Relaxed structures: R3m InSe(0001) on P63mc CdS(10-10)

2 cells of InSe(0001) on 1 of CdS(10-10), with [1-210] along [1-210]; the film is strained by +3.2% and −2.9% in the plane and +0.0% along its normal. The learned potential PET-MAD placed the film on the substrate, for up to three pairs of terminations. DFT then relaxed up to 6 Å on each side of the interface, with the rest of the substrate held and the rest of the film rigid, and the same atoms of each slab alone.

The strained slab of R3m InSe(0001) alone (12 In and 12 Se atoms), relaxed in r2SCAN+rVV10:
24
Lattice="4.1492 0 0 0 6.7608 0 0 0 35.84" pbc="T T F"
Se 0.011 0.114 6.821
Se 2.086 3.494 6.822
In 0.011 2.42 8.09
In 2.085 5.801 8.09
In 0.006 2.417 10.883
In 2.08 5.798 10.883
Se 0.006 0.11 12.146
Se 2.08 3.491 12.146
Se 2.08 1.214 15.26
Se 0.005 4.595 15.26
In 0.005 0.142 16.526
In 2.079 3.522 16.526
In 0.006 0.163 19.314
In 2.081 3.543 19.314
Se 2.08 1.237 20.58
Se 0.006 4.617 20.58
Se 0.005 2.341 23.694
Se 2.08 5.721 23.694
In 2.079 1.268 24.96
In 0.005 4.649 24.96
In 2.087 1.269 27.749
In 0.013 4.649 27.749
Se 0.012 2.343 29.019
Se 2.087 5.723 29.019
